Relaxed structures from a DFT study of interstitial H near the interface of nitrided SiO2 on the polar faces of 4H-SiC

They can include metastable forms and reference structures, such as a clean host or a free molecule. Learned potentials proposed many of the starting structures, and made any amorphous part.

A periodic cell (C83H4N13O62Si122, charge +1), relaxed in r2SCAN:
284
Lattice="11.0972 0 0 -0.4268 11.089 0 -0.4669 -0.38 26.8402" pbc="T T T"
C 7.989 0.7 0.543
C 2.031 2.059 0.727
C 3.292 7.283 0.696
C 0.212 7.941 0.685
C 10.146 2.93 0.786
C 6.346 6.51 0.756
N 5.007 1.377 0.924
C 1.225 5.058 0.866
N 8.379 8.781 0.881
N 5.408 9.563 0.865
N 2.451 10.249 0.938
N 10.549 10.966 0.89
N 7.104 3.604 0.97
N 4.2 4.281 0.974
N 9.26 5.813 0.99
Si 9.731 1.118 1.316
Si 5.032 7.848 1.286
Si 1.999 8.544 1.336
Si 10.048 9.278 1.3
Si 7.105 9.997 1.261
Si 1.577 0.306 1.381
Si 6.684 1.9 1.362
Si 3.779 2.593 1.389
Si 0.772 3.344 1.438
Si 8.774 4.139 1.445
Si 5.849 4.776 1.444
Si 2.954 5.515 1.439
Si 8.053 7.071 1.403
Si 4.144 10.752 1.371
Si -0.152 6.248 1.473
C 9.688 1.13 3.21
C 6.714 1.852 3.245
C 4.998 7.768 3.198
C 1.997 8.493 3.228
C 10.13 9.235 3.208
C 7.133 10.024 3.184
C 1.581 0.375 3.255
C 3.716 2.587 3.267
C 0.75 3.329 3.292
C 8.839 4.082 3.299
C 5.861 4.823 3.304
C 2.888 5.56 3.299
C -0.115 6.284 3.317
C 7.987 7.05 3.274
C 4.146 10.729 3.251
Si 6.28 0.135 3.885
Si 3.293 0.863 3.902
Si 0.303 1.6 3.893
Si 8.41 2.347 3.896
Si 5.433 3.087 3.91
Si 2.459 3.828 3.924
Si 10.552 4.56 3.931
Si 7.561 5.325 3.928
Si 4.589 6.059 3.913
Si 1.596 6.784 3.915
Si 9.694 7.534 3.911
Si 6.704 8.291 3.863
Si 3.715 9.001 3.87
Si 0.725 9.731 3.881
Si 8.841 10.481 3.85
C 6.279 0.134 5.782
C 3.293 0.869 5.79
C 0.303 1.604 5.778
C 8.415 2.347 5.784
C 5.435 3.09 5.792
C 2.45 3.831 5.8
C 10.552 4.566 5.803
C 7.562 5.32 5.803
C 4.584 6.059 5.795
C 1.591 6.787 5.8
C 9.692 7.534 5.793
C 6.699 8.278 5.769
C 3.714 9 5.773
C 0.73 9.732 5.774
C 8.84 10.477 5.753
Si 1.584 0.367 6.404
Si 9.692 1.106 6.399
Si 6.71 1.855 6.422
Si 3.73 2.596 6.418
Si 0.738 3.332 6.415
Si 8.836 4.08 6.413
Si 5.855 4.821 6.428
Si 2.879 5.561 6.422
Si -0.125 6.301 6.417
Si 7.982 7.047 6.423
Si 4.998 7.781 6.422
Si 2.011 8.51 6.427
Si 10.12 9.255 6.415
Si 7.132 9.994 6.409
Si 4.144 10.725 6.418
C 1.586 0.363 8.281
C 9.692 1.102 8.275
C 6.708 1.86 8.308
C 3.734 2.601 8.293
C 0.738 3.335 8.292
C 8.83 4.087 8.282
C 5.85 4.82 8.312
C 2.88 5.561 8.297
C -0.131 6.307 8.29
C 7.983 7.043 8.312
C 4.995 7.776 8.311
C 2.008 8.51 8.322
C 10.121 9.258 8.306
C 7.129 9.992 8.301
C 4.141 10.725 8.311
Si -0.115 -0.107 8.94
Si 7.988 0.627 8.938
Si 4.999 1.364 8.944
Si 2.036 2.078 8.894
Si 10.095 2.836 8.873
Si 7.133 3.591 8.941
Si 1.165 5.094 8.897
Si 9.269 5.803 8.938
Si 6.274 6.545 8.95
Si 8.414 8.771 8.944
Si 4.146 4.326 8.954
Si 3.29 7.278 8.962
Si 0.294 8.02 8.957
Si 5.422 9.493 8.951
Si 2.431 10.234 8.959
C 10.087 2.836 10.722
C -0.109 -0.098 10.844
C 7.989 0.633 10.834
C 4.993 1.366 10.837
C 2.044 2.068 10.754
C 7.139 3.597 10.834
C 1.165 5.106 10.758
C 9.272 5.801 10.839
C 6.276 6.545 10.845
C 8.415 8.779 10.837
C 5.415 9.484 10.85
C 4.147 4.328 10.861
C 3.28 7.271 10.868
C 0.28 8.018 10.865
C 2.423 10.229 10.869
Si 0.732 3.335 11.162
Si 9.71 1.143 11.444
Si 6.7 1.872 11.447
Si 8.866 4.064 11.446
Si 7.99 7.048 11.446
Si 1.589 0.395 11.509
Si 3.704 2.6 11.469
Si 5.866 4.822 11.486
Si 2.845 5.541 11.498
Si -0.121 6.277 11.498
Si 4.986 7.752 11.501
Si 1.985 8.496 11.497
Si 10.119 9.28 11.484
Si 7.121 9.999 11.461
Si 4.14 10.726 11.469
C 0.734 3.33 12.887
C 9.725 1.172 13.343
C 6.684 1.884 13.315
C 7.998 7.06 13.312
C 7.11 10.01 13.349
C 3.688 2.611 13.379
C 8.9 4.053 13.367
C 5.903 4.833 13.4
C 2.825 5.505 13.438
C 4.967 7.725 13.424
C 1.966 8.489 13.383
C 10.111 9.313 13.395
C 4.135 10.713 13.359
C 1.59 0.418 13.501
C -0.129 6.255 13.456
Si 6.253 0.16 13.949
Si 0.357 1.84 13.911
Si 8.405 2.36 13.932
Si 2.213 3.737 13.902
Si -0.375 4.385 13.914
Si 7.66 5.333 13.935
Si 3.683 8.986 13.941
Si 3.332 0.888 14.014
Si 5.422 3.128 13.995
Si 9.675 7.587 13.971
Si 6.698 8.265 13.982
Si 8.804 10.554 13.954
Si 4.552 5.965 14.063
Si 1.567 6.736 14.092
Si 0.715 9.747 14.082
C 0.735 3.302 15.209
H 6.709 8.261 15.463
O 3.634 0.968 15.642
O 8.386 2.192 15.574
O 7.945 5.458 15.552
O 3.485 8.95 15.568
O 8.556 10.736 15.594
N 6.297 0.406 15.694
O 4.554 5.684 15.706
N 9.499 7.786 15.687
N 5.375 3.102 15.758
N 0.729 9.439 15.837
N 1.632 6.806 15.875
Si 7.918 0.753 16.192
Si 5.055 1.462 16.297
H 0.719 3.276 16.298
Si 2.129 8.45 16.306
Si 8.98 6.327 16.444
Si 5.009 4.494 16.734
O 10.352 5.451 16.713
Si -0.628 8.785 16.719
Si 0.607 6.262 17.18
O 6.121 5.157 17.726
O 0.025 7.687 17.74
O 7.898 0.865 17.772
O 3.905 3.932 17.831
O 8.216 6.774 17.77
O 2.582 8.447 17.84
O 4.902 1.514 17.918
O 9.763 9.693 17.869
Si 6.865 6.34 18.529
O 1.163 5.661 18.608
Si 3.984 2.59 18.743
O 5.933 7.658 18.703
O 0.26 0.668 18.872
O 2.502 1.989 18.964
Si 9.98 10.492 19.249
Si 7.582 0.381 19.264
O 6.005 10.324 19.338
Si 2.449 8.857 19.378
O 2.042 10.422 19.426
Si 1.712 0.754 19.588
O 8.969 -0.213 19.804
Si 5.514 8.819 19.751
O 7.425 5.803 19.945
Si 0.674 6.376 20.016
O 3.926 8.769 20.024
O 7.35 1.73 20.127
O 10.136 6.2 20.12
O 1.397 7.849 20.108
O 4.599 2.803 20.218
O -0.447 9.863 20.64
Si 8.799 5.499 20.74
O 8.915 3.865 20.846
O 1.42 0.901 21.2
O 6.216 8.421 21.151
Si 7.88 2.705 21.311
O 1.196 5.644 21.378
Si 5.114 2.611 21.726
O 6.525 3.393 21.895
Si 0.195 10.73 21.86
O 5.44 1.07 22.15
O 8.579 6.084 22.225
O 7.687 10.323 22.16
O 8.586 1.809 22.478
Si 6.63 9.152 22.509
O 3.973 3.101 22.751
O 1.221 9.914 22.816
O 10.559 0.201 22.87
Si 8.942 0.317 22.983
Si 1.296 5.778 22.975
O 5.365 9.815 23.26
O 2.364 6.898 23.436
Si 5.291 0.231 23.521
O 1.81 4.358 23.543
Si 7.73 6.547 23.493
O 7.338 8.103 23.47
O 6.389 5.657 23.666
O -0.091 6.136 23.719
O 3.727 0.199 23.855
Si 3.183 3.676 24.017
Si 2.053 10.325 24.144
H -0.267 1.429 24.363
O 8.617 0.031 24.565
O 4.599 7.31 24.689
O 6.124 0.871 24.779
O 4.182 4.683 24.778
Si 5.298 5.85 24.829
O 8.632 6.435 24.816
Si 3.001 7.498 24.787
O 2.571 9.034 24.924
O 1.526 0.122 25.12
O -0.087 2.02 25.136
O 2.643 2.544 25.061
Si 10.148 6.037 25.083
O 8.247 2.369 25.326
O 10.082 4.413 25.413
Si 7.574 0.852 25.521
Si 1.543 1.604 25.74
Si 9.66 2.934 25.848
O 2.532 6.686 26.118
O -0.289 7.131 26.112
O 6.129 5.845 26.207
H 0.817 4.694 26.618

A periodic cell (C83H4N13O62Si122, charge +1), relaxed in r2SCAN:
284
Lattice="11.0972 0 0 -0.4268 11.089 0 -0.4669 -0.38 26.8402" pbc="T T T"
C 7.983 0.696 0.55
C 2.025 2.062 0.715
C 3.288 7.292 0.699
C 0.208 7.951 0.693
C 10.125 2.941 0.794
C 6.34 6.523 0.754
N 5.003 1.379 0.921
C 1.209 5.061 0.856
N 8.373 8.788 0.869
N 5.405 9.566 0.863
N 2.448 10.251 0.937
N 10.541 10.972 0.892
N 7.095 3.609 0.959
N 4.191 4.287 0.966
N 9.248 5.829 0.998
Si 9.729 1.135 1.317
Si 5.025 7.856 1.296
Si 1.995 8.554 1.338
Si 10.046 9.293 1.305
Si 7.099 10.006 1.27
Si 1.577 0.326 1.366
Si 6.675 1.905 1.357
Si 3.757 2.591 1.368
Si 0.762 3.335 1.429
Si 8.773 4.138 1.435
Si 5.84 4.777 1.433
Si 2.941 5.516 1.428
Si 8.048 7.076 1.412
Si 4.136 10.76 1.367
Si -0.16 6.252 1.473
C 1.576 0.38 3.249
C 9.681 1.135 3.213
C 6.709 1.858 3.241
C 4.992 7.775 3.202
C 1.991 8.498 3.229
C 10.122 9.24 3.21
C 7.128 10.028 3.188
C 4.141 10.734 3.249
C 3.711 2.593 3.258
C 0.743 3.336 3.291
C 8.829 4.09 3.297
C 5.855 4.831 3.296
C 2.879 5.565 3.292
C -0.121 6.289 3.317
C 7.978 7.06 3.278
Si 6.274 0.142 3.883
Si 3.286 0.871 3.895
Si 0.299 1.606 3.889
Si 8.405 2.355 3.893
Si 5.424 3.092 3.901
Si 2.451 3.83 3.916
Si 10.545 4.562 3.926
Si 7.554 5.33 3.925
Si 4.581 6.063 3.908
Si 1.59 6.788 3.912
Si 9.688 7.54 3.911
Si 6.697 8.298 3.868
Si 3.708 9.008 3.87
Si 0.72 9.74 3.878
Si 8.836 10.489 3.852
C 6.274 0.139 5.781
C 3.288 0.874 5.786
C 0.298 1.608 5.777
C 8.41 2.352 5.783
C 5.431 3.095 5.787
C 2.445 3.835 5.796
C 10.546 4.57 5.802
C 7.555 5.325 5.802
C 4.578 6.063 5.792
C 1.586 6.791 5.798
C 9.686 7.538 5.793
C 6.693 8.283 5.772
C 3.709 9.005 5.774
C 0.725 9.737 5.772
C 8.834 10.481 5.755
Si 1.579 0.371 6.401
Si 9.688 1.111 6.396
Si 6.705 1.861 6.418
Si 3.726 2.601 6.413
Si 0.734 3.336 6.411
Si 8.831 4.085 6.41
Si 5.85 4.824 6.424
Si 2.874 5.564 6.418
Si -0.13 6.305 6.414
Si 7.977 7.05 6.422
Si 4.992 7.784 6.42
Si 2.006 8.514 6.424
Si 10.116 9.259 6.414
Si 7.127 9.999 6.409
Si 4.139 10.73 6.415
C 1.582 0.366 8.28
C 9.688 1.105 8.274
C 6.704 1.863 8.306
C 3.731 2.604 8.29
C 0.734 3.338 8.29
C 8.826 4.09 8.281
C 5.846 4.822 8.311
C 2.876 5.563 8.296
C -0.135 6.31 8.289
C 7.979 7.045 8.313
C 4.991 7.778 8.311
C 2.004 8.512 8.321
C 10.117 9.261 8.307
C 7.125 9.995 8.302
C 4.138 10.728 8.31
Si -0.119 -0.104 8.937
Si 7.985 0.63 8.937
Si 4.995 1.367 8.941
Si 2.032 2.08 8.89
Si 10.092 2.839 8.871
Si 7.129 3.594 8.939
Si 1.162 5.096 8.894
Si 9.266 5.806 8.937
Si 6.27 6.548 8.947
Si 8.41 8.773 8.943
Si 5.418 9.496 8.948
Si 4.142 4.328 8.951
Si 3.286 7.281 8.96
Si 0.29 8.023 8.955
Si 2.428 10.237 8.956
C 10.085 2.836 10.721
C -0.112 -0.096 10.844
C 7.986 0.634 10.835
C 4.991 1.367 10.837
C 2.042 2.07 10.752
C 7.136 3.598 10.834
C 1.163 5.107 10.756
C 9.27 5.802 10.84
C 6.273 6.546 10.844
C 8.412 8.78 10.838
C 5.412 9.486 10.85
C 4.145 4.329 10.86
C 3.277 7.272 10.868
C 0.278 8.019 10.865
C 2.421 10.231 10.868
Si 0.73 3.335 11.159
Si 9.707 1.145 11.444
Si 6.698 1.873 11.446
Si 8.864 4.064 11.444
Si 7.988 7.048 11.444
Si 1.587 0.396 11.506
Si 3.702 2.601 11.467
Si 5.863 4.823 11.484
Si 2.843 5.542 11.495
Si -0.122 6.278 11.495
Si 4.984 7.753 11.499
Si 1.983 8.498 11.494
Si 10.116 9.282 11.482
Si 7.118 10 11.46
Si 4.137 10.728 11.466
C 0.733 3.329 12.884
C 9.723 1.171 13.346
C 6.683 1.884 13.318
C 7.997 7.058 13.311
C 7.108 10.009 13.349
C 3.686 2.611 13.378
C 8.9 4.049 13.367
C 5.902 4.832 13.402
C 2.824 5.505 13.437
C 4.966 7.725 13.424
C 1.966 8.49 13.383
C 10.109 9.313 13.395
C 4.133 10.714 13.358
C 1.589 0.418 13.5
C -0.127 6.255 13.455
Si 6.251 0.159 13.949
Si 0.357 1.84 13.909
Si 8.404 2.358 13.938
Si 2.212 3.737 13.899
Si -0.374 4.383 13.91
Si 7.662 5.33 13.932
Si 3.683 8.987 13.939
Si 3.33 0.888 14.014
Si 5.42 3.126 13.992
Si 9.676 7.584 13.963
Si 6.697 8.264 13.98
Si 8.802 10.554 13.954
Si 4.55 5.965 14.06
Si 1.57 6.739 14.092
Si 0.713 9.749 14.079
C 0.735 3.301 15.206
H 6.712 8.257 15.463
O 3.63 0.967 15.644
O 8.381 2.186 15.583
O 7.958 5.448 15.551
O 3.488 8.957 15.566
O 8.551 10.732 15.596
N 6.293 0.402 15.698
O 4.55 5.683 15.706
N 9.509 7.773 15.681
N 5.37 3.098 15.758
N 0.727 9.441 15.835
N 1.645 6.814 15.879
Si 7.913 0.745 16.199
Si 5.051 1.459 16.299
H 0.72 3.275 16.295
Si 2.133 8.463 16.306
Si 9.003 6.311 16.432
Si 5.006 4.489 16.727
O 10.376 5.443 16.713
Si -0.626 8.775 16.71
Si 0.625 6.266 17.181
O 6.126 5.157 17.711
O 0.037 7.689 17.742
O 7.886 0.842 17.786
O 3.917 3.932 17.841
O 8.252 6.747 17.771
O 2.586 8.491 17.842
O 4.907 1.51 17.923
O 9.731 9.669 17.851
Si 6.898 6.314 18.512
O 1.181 5.662 18.61
O 6.006 7.654 18.724
O 0.354 0.597 18.796
Si 4.011 2.595 18.761
O 2.536 1.998 19.024
Si 10.035 10.466 19.215
Si 7.647 0.395 19.3
Si 2.493 8.861 19.392
O 6.095 10.303 19.442
O 2.145 10.435 19.508
Si 1.75 0.739 19.607
O 9.062 -0.155 19.814
Si 5.563 8.794 19.769
O 7.447 5.752 19.924
Si 0.706 6.378 20.02
O 3.981 8.732 20.018
O 10.158 6.217 20.118
O 1.454 7.836 20.114
O 7.413 1.75 20.157
O 4.663 2.826 20.22
O -0.382 9.795 20.572
Si 8.825 5.516 20.725
O 8.954 3.903 20.945
O 1.358 0.887 21.192
O 6.219 8.358 21.218
Si 7.922 2.714 21.363
O 1.192 5.643 21.39
Si 5.137 2.636 21.742
Si 0.195 10.667 21.835
O 6.56 3.399 21.936
O 7.631 10.388 22.123
O 5.456 1.09 22.17
O 8.546 6.234 22.165
O 8.635 1.816 22.519
Si 6.548 9.281 22.458
O 10.511 0 22.815
O 3.986 3.126 22.751
O 1.256 9.904 22.796
Si 8.965 0.318 23.006
Si 1.284 5.779 22.99
O 5.32 9.851 23.287
O 2.308 6.941 23.446
Si 7.746 6.519 23.484
O 7.34 8.216 23.535
Si 5.256 0.292 23.559
O 1.831 4.381 23.558
O 6.372 5.737 23.645
O -0.124 6.104 23.72
O 3.695 0.244 23.85
Si 3.18 3.659 24.038
Si 2.019 10.368 24.155
H 7.707 8.648 24.33
O 8.524 -0.09 24.544
O 4.577 7.331 24.629
O 6.111 0.893 24.808
O 4.204 4.678 24.776
Si 5.265 5.877 24.832
O 8.648 6.593 24.786
Si 2.975 7.539 24.781
O 2.583 9.079 24.924
O 1.489 0.139 25.119
O 2.657 2.528 25.064
Si 10.139 6.042 25.105
O -0.04 2.186 25.2
O 8.303 2.303 25.313
O 9.911 4.468 25.436
Si 7.581 0.842 25.535
Si 1.427 1.659 25.688
Si 9.735 2.9 25.823
O 2.55 6.709 26.112
O -0.296 7.151 26.11
O 6.129 5.92 26.184
H 0.792 4.683 26.605

A periodic cell (C83H4N13O62Si122, charge +1), relaxed in r2SCAN:
284
Lattice="11.0972 0 0 -0.4268 11.089 0 -0.4669 -0.38 26.8402" pbc="T T T"
C 7.958 0.656 0.636
C 2.032 2.037 0.731
C 3.283 7.27 0.706
C 0.196 7.912 0.701
C 10.107 2.889 0.779
C 6.334 6.502 0.766
N 4.998 1.355 0.938
C 1.196 5.03 0.856
N 8.366 8.77 0.893
N 5.4 9.541 0.889
N 2.444 10.224 0.947
N 10.538 10.944 0.914
N 7.092 3.581 0.961
N 4.187 4.261 0.978
N 9.245 5.802 1.01
Si 9.716 1.099 1.344
Si 5.02 7.832 1.308
Si 1.987 8.526 1.343
Si 10.043 9.263 1.316
Si 7.088 9.979 1.317
Si 1.574 0.301 1.374
Si 6.671 1.878 1.376
Si 3.757 2.567 1.385
Si 0.748 3.303 1.419
Si 8.773 4.106 1.425
Si 5.838 4.753 1.436
Si 2.933 5.49 1.425
Si 8.043 7.052 1.419
Si 4.132 10.736 1.379
Si -0.167 6.223 1.482
C 9.681 1.11 3.238
C 4.989 7.752 3.217
C 1.987 8.477 3.239
C 10.122 9.217 3.225
C 7.123 9.999 3.223
C 1.576 0.359 3.261
C 6.702 1.841 3.263
C 3.71 2.573 3.274
C 0.737 3.311 3.29
C 8.829 4.064 3.297
C 5.854 4.809 3.303
C 2.875 5.543 3.294
C -0.124 6.264 3.329
C 7.977 7.037 3.29
C 4.137 10.714 3.264
Si 6.27 0.123 3.898
Si 3.284 0.851 3.905
Si 0.298 1.585 3.898
Si 8.402 2.334 3.902
Si 5.423 3.074 3.914
Si 2.446 3.81 3.917
Si 10.543 4.538 3.929
Si 7.555 5.306 3.926
Si 4.578 6.04 3.912
Si 1.587 6.766 3.917
Si 9.688 7.516 3.919
Si 6.694 8.271 3.885
Si 3.705 8.987 3.878
Si 0.72 9.719 3.886
Si 8.835 10.464 3.869
C 6.275 0.123 5.797
C 3.291 0.859 5.799
C 0.302 1.592 5.789
C 8.412 2.336 5.795
C 5.431 3.08 5.801
C 2.445 3.819 5.802
C 10.548 4.551 5.809
C 7.558 5.307 5.808
C 4.579 6.046 5.8
C 1.588 6.775 5.806
C 9.689 7.521 5.803
C 6.694 8.263 5.787
C 3.711 8.989 5.785
C 0.728 9.721 5.783
C 8.837 10.463 5.771
Si 1.583 0.356 6.408
Si 9.691 1.096 6.403
Si 6.707 1.847 6.426
Si 3.727 2.587 6.42
Si 0.736 3.32 6.417
Si 8.834 4.069 6.414
Si 5.852 4.81 6.429
Si 2.876 5.548 6.422
Si -0.127 6.287 6.417
Si 7.98 7.032 6.427
Si 4.993 7.767 6.427
Si 2.009 8.498 6.43
Si 10.12 9.242 6.421
Si 7.128 9.983 6.417
Si 4.141 10.715 6.423
C 1.59 0.356 8.29
C 9.695 1.096 8.284
C 6.71 1.853 8.317
C 3.736 2.595 8.301
C 0.741 3.327 8.299
C 8.831 4.079 8.288
C 5.852 4.813 8.32
C 2.882 5.553 8.304
C -0.129 6.298 8.295
C 7.985 7.034 8.32
C 4.995 7.768 8.32
C 2.011 8.502 8.33
C 10.125 9.25 8.315
C 7.13 9.985 8.312
C 4.143 10.718 8.322
Si -0.11 -0.114 8.94
Si 7.991 0.621 8.94
Si 5.001 1.359 8.948
Si 2.039 2.071 8.898
Si 10.099 2.831 8.874
Si 7.136 3.585 8.943
Si 1.168 5.086 8.899
Si 9.272 5.796 8.938
Si 8.417 8.763 8.945
Si 4.148 4.319 8.956
Si 6.276 6.539 8.952
Si 3.292 7.271 8.966
Si 0.298 8.011 8.956
Si 5.424 9.487 8.954
Si 2.435 10.227 8.964
C 10.096 2.835 10.726
C -0.097 -0.1 10.847
C 7.997 0.63 10.839
C 5.001 1.363 10.849
C 2.054 2.066 10.763
C 7.145 3.594 10.841
C 1.172 5.103 10.764
C 9.278 5.798 10.843
C 8.424 8.775 10.841
C 4.153 4.326 10.869
C 6.282 6.544 10.85
C 3.286 7.268 10.878
C 0.291 8.011 10.866
C 5.421 9.481 10.857
C 2.433 10.226 10.882
Si 0.741 3.332 11.165
Si 9.721 1.143 11.435
Si 8.873 4.062 11.445
Si 7.998 7.046 11.444
Si 1.601 0.393 11.513
Si 6.71 1.869 11.45
Si 3.713 2.599 11.476
Si 5.873 4.821 11.485
Si 2.851 5.539 11.501
Si -0.115 6.273 11.494
Si 4.993 7.751 11.503
Si 1.991 8.493 11.502
Si 10.133 9.275 11.472
Si 7.129 9.996 11.457
Si 4.151 10.724 11.476
C 0.747 3.331 12.892
C 9.742 1.172 13.334
C 6.699 1.884 13.328
C 8.01 7.061 13.313
C 7.129 10.008 13.348
C 3.703 2.617 13.394
C 8.911 4.054 13.371
C 5.915 4.838 13.402
C 2.832 5.508 13.448
C 4.977 7.729 13.431
C 1.974 8.49 13.396
C 10.136 9.309 13.381
C 4.156 10.715 13.376
C 1.61 0.423 13.518
C -0.124 6.255 13.455
Si 0.371 1.843 13.914
Si 8.427 2.36 13.927
Si 2.223 3.742 13.909
Si -0.365 4.386 13.913
Si 7.671 5.335 13.933
Si 3.692 8.988 13.947
Si 8.836 10.544 13.912
Si 6.281 0.158 13.957
Si 3.357 0.894 14.029
Si 5.441 3.137 13.995
Si 9.689 7.59 13.96
Si 6.71 8.266 13.981
Si 4.562 5.971 14.062
Si 1.566 6.735 14.093
Si 0.728 9.757 14.088
C 0.738 3.309 15.216
H 6.724 8.266 15.463
O 8.442 2.177 15.576
O 7.951 5.466 15.556
O 3.48 8.964 15.573
O 8.634 10.702 15.559
N 6.367 0.405 15.724
O 3.698 0.979 15.657
O 4.574 5.697 15.71
N 9.51 7.805 15.679
N 5.428 3.121 15.766
N 1.601 6.811 15.876
N 0.728 9.465 15.86
Si 8.011 0.719 16.155
Si 5.121 1.48 16.296
H 0.721 3.289 16.305
Si 2.128 8.439 16.3
Si 8.974 6.355 16.436
Si 5.051 4.519 16.735
Si 10.446 8.822 16.717
O 10.335 5.487 16.761
Si 0.589 6.308 17.208
O 8.192 0.724 17.747
O 6.139 5.218 17.743
O 8.199 6.857 17.738
O 3.969 3.948 17.845
O 0.02 7.755 17.757
O 2.64 8.311 17.817
O 4.999 1.531 17.924
O 9.669 9.722 17.894
Si 6.836 6.464 18.489
O 1.133 5.716 18.644
O 5.883 7.778 18.593
Si 4.027 2.588 18.724
O 0.244 0.745 18.827
O 2.53 1.986 18.801
O 1.993 10.402 19.134
Si 7.59 0.502 19.186
Si 10.037 10.54 19.21
Si 2.48 8.866 19.301
O 6.119 10.393 19.306
Si 1.762 0.753 19.438
Si 5.528 8.902 19.694
O 7.276 1.926 19.834
O 9.058 0.051 20.037
O 7.375 6.095 19.964
O 3.948 8.954 19.974
O 10.121 6.426 20.114
Si 0.675 6.454 20.051
O 1.484 7.887 20.131
O 4.528 2.725 20.243
O 8.845 4.076 20.525
O -0.358 9.82 20.497
Si 8.775 5.707 20.675
Si 7.833 2.927 21.011
O 1.595 0.811 21.063
O 6.257 8.494 21.066
O 1.115 5.687 21.412
Si 5.128 2.624 21.737
O 6.511 3.495 21.733
Si 0.316 10.69 21.744
Si 9.068 0.398 21.813
O 8.687 1.931 21.968
O 5.565 1.122 22.184
O 8.585 6.078 22.225
O 7.52 10.473 22.217
O 10.504 0.18 22.452
Si 6.571 9.189 22.476
O 4.041 3.116 22.791
O 1.228 9.929 22.813
Si 1.259 5.75 23.022
O 5.25 9.773 23.162
O 7.331 8.134 23.377
Si 5.317 0.219 23.519
O 1.871 4.345 23.504
Si 7.728 6.578 23.481
O 2.271 6.928 23.466
O 6.397 5.68 23.665
O 3.735 0.249 23.778
O -0.131 5.99 23.791
Si 3.211 3.659 24.058
Si 2.071 10.38 24.148
O 4.578 7.31 24.625
O 6.192 0.703 24.798
O 4.201 4.69 24.806
Si 5.295 5.869 24.83
O 8.623 6.563 24.803
Si 2.985 7.526 24.78
O 2.62 9.079 24.894
O 8.066 10.426 24.964
O 1.549 0.142 25.121
O 2.707 2.527 25.09
Si 10.062 5.948 25.135
O 8.459 1.925 25.194
O 0.04 2.204 25.202
H 8.009 9.537 25.328
O 9.777 4.358 25.426
Si 7.625 0.559 25.592
Si 1.478 1.655 25.705
Si 9.731 2.768 25.783
O 2.537 6.723 26.119
O -0.32 7.05 26.141
O 6.128 5.908 26.203
H 0.765 4.66 26.604
